Relaxed structures from a DFT study of the Ga vacancy at the Ga core of the 30° Shockley partial in GaAs (F-43m)

They can include metastable forms and reference structures, such as a clean host or a free molecule. Learned potentials proposed many of the starting structures, and made any amorphous part.

The defect in the dipole's cell (As288Ga287, charge +3), relaxed in r2SCAN:
575
Lattice="21.4436 -19.6645 0.9696 20.3312 19.6645 -0.8532 0 0 16.0337" pbc="T T T"
As 12.492 9.406 -0.352
Ga 28.727 10.213 -0.284
As 17.194 6.137 -0.175
Ga 26.453 6.951 -0.184
As 19.484 9.402 -0.168
As 26.423 9.398 -0.203
Ga 14.82 10.228 -0.245
Ga 21.8 10.212 -0.159
As 14.839 12.7 -0.242
Ga 17.172 13.502 -0.16
Ga 24.11 13.481 -0.161
Ga 17.263 3.685 -0.1
Ga 24.215 3.673 -0.061
As 24.152 6.126 -0.131
Ga 19.513 6.947 -0.14
As 21.8 12.668 -0.139
As 24.132 15.935 -0.096
As 17.23 15.965 -0.095
Ga 19.565 16.787 -0.056
As 21.915 2.855 -0.04
As 12.973 -0.456 0.149
As 19.745 -0.41 0.092
As 26.678 -0.421 0.126
Ga 15.22 0.414 0.069
Ga 22.053 0.404 0.088
As 17.571 -3.678 0.222
As 24.547 -3.687 0.244
Ga 19.878 -2.863 0.199
Ga 12.991 -2.917 0.291
Ga 26.867 -2.872 0.278
As 29.294 -6.945 0.423
As 31.631 -3.604 0.421
Ga 10.731 -6.304 0.465
Ga 31.618 -6.09 0.516
As 10.758 -3.895 0.472
As 8.395 -7.015 0.591
Ga 6.098 -2.902 0.707
Ga 33.986 -2.871 0.781
As 6.135 -0.428 0.846
Ga 3.896 0.444 0.944
As 34.255 -0.399 1.036
As 41.157 -0.409 1.054
Ga 38.85 0.429 1.077
As 4.221 2.885 1.189
Ga 6.584 3.684 1.261
Ga 34.532 3.775 1.416
As 6.638 6.141 1.371
Ga 32.168 0.654 1.513
As 34.536 6.209 1.505
As 32.212 3.039 1.639
Ga 8.983 6.921 1.565
Ga 11.326 10.239 1.63
As 11.429 2.808 1.688
As 13.689 6.13 1.731
Ga 29.91 6.984 1.687
As 29.899 9.426 1.702
As 9.579 -0.622 1.761
Ga 13.745 3.673 1.81
As 27.619 6.149 1.818
Ga 16.013 6.951 1.81
As 15.994 9.411 1.774
As 22.957 9.395 1.844
Ga 18.319 10.22 1.829
Ga 25.266 10.208 1.81
As 18.331 12.68 1.846
As 25.259 12.658 1.827
As 18.438 2.861 1.932
Ga 27.661 3.7 1.862
As 20.679 6.129 1.876
Ga 22.989 6.942 1.87
Ga 20.652 13.493 1.871
As 20.7 15.951 1.94
Ga 23.019 16.779 1.933
As 25.379 2.86 1.956
Ga 20.748 3.676 1.95
Ga 21.043 -15.952 2.147
As 16.29 -0.412 2.129
As 23.229 -0.417 2.111
As 30.118 -0.413 2.118
Ga 11.765 0.394 2.081
Ga 18.591 0.412 2.096
Ga 25.523 0.411 2.102
As 18.722 -16.78 2.164
As 21.109 -13.497 2.239
As 21.053 -3.68 2.213
Ga 16.417 -2.865 2.228
Ga 23.366 -2.87 2.227
Ga 16.513 -12.654 2.288
Ga 23.432 -12.681 2.256
As 16.51 -10.208 2.327
As 23.455 -10.224 2.294
Ga 18.821 -9.396 2.288
Ga 25.781 -9.415 2.344
As 25.775 -6.955 2.326
As 18.797 -6.945 2.28
Ga 21.11 -6.133 2.271
As 14.123 -3.701 2.31
As 28.071 -3.678 2.323
Ga 14.161 -6.154 2.352
Ga 28.102 -6.143 2.402
Ga 9.555 -3.01 2.403
Ga 30.407 -2.864 2.38
As 30.448 -10.267 2.497
Ga 11.878 -9.434 2.461
As 11.864 -6.994 2.491
As 32.787 -6.946 2.551
Ga 7.233 -6.204 2.608
Ga 35.124 -6.158 2.732
As 7.249 -3.759 2.658
Ga 7.486 0.413 2.738
As 35.173 -3.688 2.791
Ga 37.523 -2.884 2.887
As 2.812 -0.42 2.945
Ga 0.525 0.428 2.984
As 37.698 -0.415 3.079
Ga 35.435 0.482 3.081
As 7.796 2.824 3.255
As 35.615 2.919 3.407
Ga 33.393 6.994 3.537
Ga 10.171 3.581 3.613
As 10.163 6.066 3.602
Ga 31.045 3.788 3.68
As 31.077 6.214 3.683
Ga 12.491 6.923 3.71
As 12.492 9.399 3.659
Ga 28.736 10.224 3.721
As 17.188 6.133 3.834
Ga 26.457 6.957 3.826
As 19.483 9.403 3.839
As 26.431 9.405 3.805
Ga 14.822 10.215 3.768
Ga 21.801 10.216 3.849
As 14.843 12.682 3.777
Ga 24.124 13.492 3.846
As 14.931 2.856 3.859
As 28.807 2.894 3.892
Ga 17.255 3.677 3.913
As 24.157 6.132 3.878
Ga 19.508 6.946 3.869
As 21.809 12.675 3.868
Ga 17.173 13.49 3.852
As 17.227 15.952 3.92
As 24.174 15.951 3.909
As 21.923 2.858 3.969
Ga 24.219 3.682 3.951
Ga 19.558 16.779 3.955
As 22.182 -16.779 4.144
As 19.78 -0.412 4.099
As 26.699 -0.422 4.135
Ga 15.066 0.412 4.102
Ga 22.073 0.409 4.099
Ga 28.967 0.462 4.102
Ga 24.515 -15.951 4.166
Ga 17.603 -15.938 4.188
As 17.586 -3.684 4.23
Ga 19.889 -2.865 4.208
As 12.739 -0.434 4.203
As 17.646 -13.486 4.279
As 24.585 -13.498 4.263
Ga 19.962 -12.67 4.251
Ga 26.918 -12.69 4.334
As 19.974 -10.215 4.29
Ga 15.356 -9.406 4.344
Ga 22.292 -9.403 4.294
As 15.333 -6.959 4.34
As 22.276 -6.948 4.284
Ga 17.638 -6.136 4.286
Ga 24.598 -6.142 4.315
As 24.549 -3.685 4.253
Ga 12.944 -2.882 4.302
Ga 26.871 -2.878 4.296
As 13.053 -10.238 4.428
As 26.95 -10.229 4.362
As 29.292 -6.95 4.433
Ga 29.283 -9.425 4.475
Ga 10.672 -6.138 4.483
Ga 31.622 -6.115 4.529
As 10.639 -3.66 4.495
As 31.638 -3.624 4.452
As 8.386 -6.994 4.598
Ga 6.166 -2.905 4.71
Ga 34 -2.893 4.797
As 6.402 -0.44 4.806
Ga 4.073 0.418 4.916
As 34.271 -0.416 5.078
As 41.133 -0.419 5.075
Ga 38.853 0.434 5.113
As 4.246 2.873 5.186
Ga 6.597 3.674 5.254
As 6.646 6.135 5.368
Ga 34.547 3.794 5.458
As 34.542 6.221 5.53
Ga 32.216 0.663 5.632
Ga 8.987 6.921 5.567
Ga 11.327 10.237 5.639
As 11.388 2.785 5.719
As 32.231 3.046 5.69
As 13.677 6.114 5.745
Ga 29.91 6.993 5.709
As 29.899 9.43 5.709
Ga 13.725 3.65 5.828
As 27.621 6.151 5.829
Ga 16.006 6.94 5.821
As 15.992 9.402 5.787
Ga 18.317 10.214 5.839
Ga 25.264 10.204 5.818
As 25.253 12.653 5.84
As 18.443 2.863 5.937
Ga 27.657 3.705 5.903
As 20.68 6.13 5.883
Ga 22.989 6.943 5.879
As 22.956 9.394 5.852
As 18.333 12.674 5.856
Ga 20.655 13.492 5.877
As 20.707 15.95 5.943
Ga 23.026 16.784 5.929
As 25.381 2.857 5.968
Ga 20.751 3.679 5.957
As 16.313 -0.416 6.079
As 23.239 -0.416 6.126
Ga 18.606 0.414 6.073
Ga 25.536 0.409 6.126
As 18.721 -16.776 6.178
Ga 21.042 -15.945 6.157
As 21.106 -13.492 6.248
As 21.056 -3.678 6.226
Ga 16.418 -2.868 6.221
Ga 23.37 -2.869 6.24
As 30.15 -0.409 6.165
Ga 23.428 -12.673 6.266
Ga 16.522 -12.648 6.303
As 16.512 -10.204 6.341
As 23.454 -10.218 6.302
Ga 18.823 -9.393 6.3
As 25.776 -6.952 6.336
As 18.798 -6.942 6.293
Ga 14.166 -6.156 6.345
Ga 21.111 -6.132 6.283
As 14.125 -3.705 6.287
As 28.072 -3.679 6.339
Ga 11.63 0.384 6.276
Ga 11.881 -9.439 6.433
Ga 25.781 -9.412 6.355
As 11.869 -7 6.431
Ga 28.105 -6.146 6.414
Ga 30.406 -2.876 6.407
As 30.449 -10.268 6.504
As 32.788 -6.95 6.568
Ga 7.228 -6.218 6.629
Ga 9.524 -3.008 6.619
Ga 35.127 -6.164 6.745
As 7.225 -3.776 6.704
As 35.175 -3.695 6.81
Ga 37.527 -2.888 6.903
As 2.85 -0.413 6.891
Ga 7.348 0.434 6.935
Ga 0.558 0.428 6.954
As 37.705 -0.42 7.103
Ga 35.444 0.478 7.147
As 9.516 -0.615 7.248
As 7.759 2.852 7.282
As 35.624 2.916 7.434
Ga 10.149 3.601 7.635
As 10.154 6.08 7.614
Ga 33.389 7.018 7.564
Ga 31.056 3.791 7.744
As 31.079 6.219 7.703
Ga 12.487 6.929 7.72
As 12.491 9.405 7.671
Ga 28.73 10.209 7.734
As 17.194 6.138 7.842
Ga 26.454 6.949 7.841
As 19.483 9.403 7.849
As 26.425 9.396 7.814
Ga 14.822 10.22 7.78
As 14.844 12.688 7.794
As 14.951 2.854 7.866
As 28.816 2.894 7.918
Ga 17.262 3.686 7.917
As 24.154 6.127 7.887
Ga 19.512 6.948 7.877
Ga 21.799 10.213 7.858
As 21.799 12.669 7.878
Ga 17.177 13.492 7.861
Ga 24.11 13.481 7.855
As 24.132 15.936 7.921
As 17.238 15.953 7.931
As 21.92 2.856 7.978
Ga 24.22 3.675 7.967
Ga 19.571 16.783 7.963
As 22.19 -16.779 8.145
As 19.755 -0.407 8.112
Ga 15.219 0.416 8.086
Ga 22.065 0.406 8.115
Ga 24.523 -15.954 8.165
Ga 17.608 -15.938 8.207
As 17.574 -3.676 8.239
Ga 19.881 -2.859 8.216
As 12.972 -0.456 8.166
As 26.717 -0.42 8.152
Ga 28.986 0.463 8.167
As 17.65 -13.486 8.293
As 24.589 -13.499 8.264
Ga 19.964 -12.669 8.263
Ga 26.924 -12.699 8.336
As 19.978 -10.215 8.299
Ga 22.295 -9.402 8.305
As 22.281 -6.947 8.292
Ga 17.63 -6.129 8.295
Ga 24.601 -6.139 8.326
As 24.555 -3.681 8.263
Ga 12.99 -2.916 8.306
Ga 26.877 -2.876 8.318
As 13.036 -10.204 8.441
As 26.952 -10.234 8.368
Ga 15.348 -9.397 8.355
As 15.321 -6.948 8.351
As 29.293 -6.95 8.445
Ga 29.284 -9.426 8.484
Ga 10.731 -6.304 8.481
Ga 31.621 -6.108 8.543
As 10.758 -3.895 8.488
As 31.64 -3.619 8.473
As 8.397 -7.018 8.607
Ga 6.097 -2.902 8.723
Ga 34.006 -2.879 8.814
As 6.133 -0.427 8.861
Ga 3.895 0.445 8.959
As 34.29 -0.42 9.125
As 41.19 -0.415 9.074
Ga 38.898 0.431 9.123
As 4.22 2.885 9.204
Ga 6.583 3.685 9.277
As 6.638 6.142 9.388
Ga 34.55 3.774 9.496
As 34.545 6.209 9.54
Ga 8.983 6.923 9.583
As 11.428 2.808 9.705
As 32.235 3.048 9.742
As 13.689 6.13 9.749
Ga 29.913 6.988 9.735
As 29.899 9.429 9.725
Ga 11.324 10.247 9.652
As 9.578 -0.621 9.776
Ga 32.256 0.656 9.774
Ga 13.744 3.673 9.827
As 27.622 6.147 9.84
Ga 16.014 6.949 9.829
As 15.996 9.409 9.797
Ga 18.32 10.219 9.849
Ga 25.266 10.208 9.826
As 25.259 12.659 9.843
As 18.438 2.862 9.947
Ga 27.67 3.7 9.938
As 20.679 6.13 9.892
Ga 22.989 6.943 9.888
As 22.958 9.396 9.86
As 18.333 12.678 9.869
Ga 20.653 13.492 9.89
As 25.388 2.857 9.979
Ga 20.748 3.677 9.966
As 20.702 15.949 9.961
Ga 23.02 16.777 9.951
As 16.29 -0.411 10.145
As 23.26 -0.412 10.131
Ga 11.764 0.395 10.097
Ga 18.591 0.413 10.11
As 18.73 -16.776 10.192
Ga 21.048 -15.95 10.165
As 21.059 -3.675 10.228
Ga 16.418 -2.864 10.243
Ga 23.372 -2.865 10.247
As 30.158 -0.394 10.219
Ga 25.568 0.409 10.155
As 21.112 -13.495 10.257
Ga 23.434 -12.679 10.273
Ga 16.519 -12.65 10.315
As 16.514 -10.204 10.345
As 23.457 -10.221 10.311
Ga 18.825 -9.393 10.306
As 25.778 -6.95 10.344
As 18.801 -6.941 10.296
Ga 21.114 -6.129 10.288
As 14.123 -3.699 10.326
Ga 25.783 -9.411 10.361
Ga 14.162 -6.153 10.368
Ga 28.104 -6.136 10.425
As 28.078 -3.67 10.355
Ga 9.555 -3.009 10.418
Ga 30.416 -2.859 10.438
As 30.448 -10.263 10.517
Ga 11.879 -9.432 10.48
As 11.865 -6.992 10.507
As 32.784 -6.936 10.585
Ga 7.233 -6.203 10.622
As 7.248 -3.758 10.674
Ga 35.12 -6.144 10.758
As 35.167 -3.677 10.835
Ga 7.485 0.413 10.754
Ga 37.523 -2.884 10.907
As 2.821 -0.421 10.965
Ga 0.538 0.427 11.011
As 37.743 -0.423 11.098
Ga 35.461 0.406 11.257
As 7.795 2.825 11.272
As 35.629 2.89 11.464
Ga 10.171 3.582 11.63
As 10.164 6.068 11.619
Ga 33.385 6.996 11.571
As 31.079 6.203 11.718
Ga 12.491 6.926 11.727
As 12.493 9.403 11.678
Ga 28.734 10.231 11.738
Ga 26.458 6.958 11.848
As 26.43 9.407 11.821
Ga 14.821 10.222 11.788
As 14.841 12.69 11.798
As 14.931 2.856 11.875
As 28.838 2.879 11.928
Ga 17.255 3.675 11.929
Ga 31.106 3.762 11.852
As 17.189 6.132 11.851
As 24.157 6.131 11.894
Ga 19.509 6.945 11.887
As 19.485 9.402 11.858
Ga 21.802 10.216 11.867
As 21.81 12.675 11.886
Ga 17.172 13.495 11.871
Ga 24.125 13.492 11.863
As 17.223 15.955 11.943
As 24.174 15.951 11.928
As 21.923 2.858 11.983
Ga 24.222 3.679 11.971
Ga 19.554 16.777 11.975
As 19.78 -0.412 12.11
Ga 15.065 0.411 12.117
Ga 22.076 0.407 12.109
As 22.186 -16.778 12.163
Ga 24.517 -15.951 12.184
Ga 17.591 -15.941 12.218
As 17.586 -3.684 12.245
Ga 19.89 -2.865 12.222
As 12.738 -0.434 12.219
As 26.773 -0.398 12.177
As 17.653 -13.487 12.301
As 24.588 -13.496 12.281
Ga 19.965 -12.669 12.27
As 19.977 -10.213 12.307
Ga 22.296 -9.401 12.312
As 22.28 -6.943 12.3
Ga 17.64 -6.137 12.302
Ga 24.603 -6.135 12.334
As 24.556 -3.676 12.269
Ga 12.945 -2.882 12.318
Ga 26.878 -2.855 12.331
Ga 29.097 0.447 12.31
Ga 26.92 -12.687 12.352
As 13.053 -10.234 12.447
As 26.953 -10.224 12.379
Ga 15.357 -9.407 12.362
As 15.333 -6.958 12.357
Ga 29.285 -9.414 12.494
As 29.296 -6.937 12.452
Ga 10.673 -6.136 12.498
As 10.639 -3.658 12.511
As 31.651 -3.577 12.499
As 8.384 -6.988 12.615
Ga 31.615 -6.064 12.554
Ga 6.166 -2.905 12.727
Ga 34.007 -2.702 12.798
As 6.404 -0.44 12.825
Ga 4.076 0.418 12.937
As 33.948 -0.229 13.022
As 41.143 -0.421 13.099
Ga 38.86 0.422 13.144
As 4.247 2.874 13.205
Ga 6.598 3.675 13.272
As 6.648 6.137 13.385
Ga 34.428 3.753 13.478
As 34.529 6.199 13.549
Ga 8.988 6.924 13.584
As 32.24 2.734 13.702
As 11.389 2.785 13.736
Ga 29.909 7.002 13.726
As 29.895 9.44 13.725
Ga 11.327 10.249 13.654
Ga 13.726 3.649 13.844
As 13.678 6.114 13.761
As 27.619 6.149 13.844
Ga 16.006 6.94 13.838
As 15.993 9.403 13.803
Ga 25.264 10.205 13.834
Ga 27.67 3.696 13.919
As 20.68 6.129 13.9
Ga 22.99 6.941 13.895
As 22.957 9.394 13.869
Ga 18.318 10.216 13.856
As 18.333 12.676 13.874
As 25.253 12.654 13.857
Ga 20.655 13.492 13.896
Ga 23.024 16.783 13.947
As 18.441 2.862 13.953
As 25.381 2.857 13.983
Ga 20.75 3.676 13.971
As 20.706 15.951 13.962
As 16.311 -0.417 14.094
As 23.228 -0.417 14.135
Ga 18.605 0.412 14.086
Ga 25.529 0.402 14.126
As 18.729 -16.78 14.198
Ga 21.042 -15.947 14.176
As 21.052 -3.68 14.242
Ga 16.419 -2.869 14.237
As 21.111 -13.492 14.266
Ga 16.508 -12.665 14.32
Ga 23.432 -12.672 14.283
As 23.458 -10.214 14.319
Ga 18.821 -9.4 14.317
As 18.795 -6.946 14.31
Ga 21.111 -6.136 14.299
As 14.124 -3.704 14.304
Ga 23.368 -2.871 14.253
As 30.485 -0.225 14.252
Ga 11.631 0.384 14.294
As 16.507 -10.213 14.359
Ga 25.785 -9.405 14.371
As 11.868 -6.996 14.448
As 25.784 -6.942 14.353
Ga 14.167 -6.157 14.361
Ga 28.112 -6.119 14.429
As 28.096 -3.65 14.352
Ga 30.395 -2.689 14.41
As 30.451 -10.262 14.52
Ga 11.879 -9.436 14.45
As 32.785 -6.935 14.578
Ga 7.227 -6.215 14.646
Ga 9.524 -3.008 14.636
Ga 35.114 -6.122 14.747
As 7.225 -3.774 14.722
As 35.158 -3.646 14.796
Ga 37.508 -2.863 14.913
As 2.849 -0.413 14.913
Ga 0.556 0.427 14.978
Ga 7.349 0.433 14.953
Ga 35.316 0.461 14.984
As 37.632 -0.397 15.097
As 9.517 -0.615 15.267
As 7.76 2.852 15.3
As 35.612 2.896 15.42
Ga 31.091 3.749 15.599
As 10.156 6.08 15.629
Ga 33.372 7.015 15.562
Ga 10.15 3.601 15.652
As 31.073 6.198 15.7
Ga 12.489 6.93 15.735
As 14.952 2.853 15.882
As 28.829 2.874 15.918
Ga 28.965 0.396 16.012
As 22.192 -16.779 16.165
Ga 24.524 -15.954 16.184
Ga 17.585 -15.947 16.213
As 17.648 -13.493 16.306
As 24.59 -13.498 16.281
Ga 19.961 -12.673 16.278
As 19.976 -10.218 16.316
Ga 22.294 -9.406 16.321
As 22.277 -6.95 16.31
Ga 17.629 -6.133 16.312
Ga 24.598 -6.143 16.34
Ga 26.925 -12.698 16.354
As 26.953 -10.232 16.385
Ga 15.346 -9.401 16.37
As 15.319 -6.95 16.368
As 13.032 -10.204 16.456
Ga 29.284 -9.422 16.499
